Relaxed surfaces of NaBC (P63/mmc)

Miller indices refer to the conventional cell with roughly a = 2.8 Å, c = 8.4 Å. A slab's termination, or an adsorbate's site, needn't be the most stable one. Unless it was free, the lattice is the bulk crystal's, which may come from another functional.

A (0001) slab (8 B, 8 C and 8 Na atoms), relaxed in r2SCAN:
24
Lattice="2.8071 0 0 0 4.862 0 0 0 31.444" pbc="T T F"
Na 0 0.053 7.482
B 0 3.23 9.432
B 1.404 0.831 9.486
C 0 1.619 9.509
C 1.404 4.046 9.453
Na 1.404 2.437 11.547
Na 0 4.856 11.545
C 1.404 0.81 13.644
B 0 1.62 13.641
C 0 3.241 13.643
B 1.404 4.052 13.642
Na 0 0 15.722
Na 1.404 2.431 15.722
B 1.404 0.811 17.803
C 0 1.621 17.8
B 0 3.241 17.802
C 1.404 4.052 17.801
Na 1.404 2.437 19.899
Na 0 4.856 19.896
C 1.404 0.812 21.935
B 0 1.6 21.958
C 0 3.247 21.991
B 1.404 4.063 22.012
Na 1.404 2.378 23.962

A (0001) slab (4 B, 4 C and 4 Na atoms), relaxed in r2SCAN with the first 6 atoms held:
12
Lattice="2.8071 0 0 -1.4035 2.431 0 0 0 29.366" pbc="T T F"
B 1.404 0.81 11.566
C 0 1.621 11.566
Na 0 0 13.644
C 1.404 0.81 15.722
B 0 1.621 15.722
Na 0 0 17.8
B 0 1.621 7.335
C 1.404 0.81 7.395
Na 0 0 9.456
B 1.404 0.81 19.9
C 0 1.621 19.9
Na 0 0 21.998

A (0001) slab (16 B, 16 C and 16 Na atoms), relaxed in r2SCAN:
48
Lattice="4.862 0 0 0 5.6141 0 0 0 31.444" pbc="T T F"
Na 2.445 1.811 7.394
Na 0.014 5.206 7.394
C 0.817 1.405 9.436
B 4.057 1.408 9.431
B 1.626 5.609 9.431
C 3.248 5.613 9.436
B 1.61 2.823 9.477
C 3.239 2.808 9.517
C 0.808 4.21 9.517
B 4.041 4.195 9.477
Na 0.001 0.006 11.536
Na 2.432 1.398 11.536
Na 4.861 2.802 11.551
Na 2.43 4.216 11.551
C 1.62 0 13.64
B 3.242 0 13.639
B 0.811 1.403 13.639
C 4.051 1.403 13.64
C 1.62 2.807 13.643
B 3.241 2.807 13.641
B 0.81 4.211 13.641
C 4.051 4.211 13.643
Na 0 0 15.722
Na 2.431 1.404 15.722
Na 0 2.807 15.722
Na 2.431 4.211 15.722
B 1.621 0 17.803
C 3.241 0 17.801
C 0.811 1.404 17.801
B 4.052 1.404 17.803
B 1.62 2.807 17.805
C 3.242 2.807 17.804
C 0.811 4.211 17.804
B 4.051 4.211 17.805
Na 2.432 1.409 19.893
Na 4.861 2.813 19.908
Na 2.43 4.205 19.908
Na 0.001 5.609 19.893
C 1.623 0 21.927
C 4.054 1.403 21.927
B 3.252 0.016 21.967
B 0.821 1.387 21.967
C 1.614 2.806 22.008
B 3.236 2.802 22.013
B 0.805 4.215 22.013
C 4.045 4.212 22.008
Na 4.848 2.399 24.05
Na 2.417 4.618 24.05
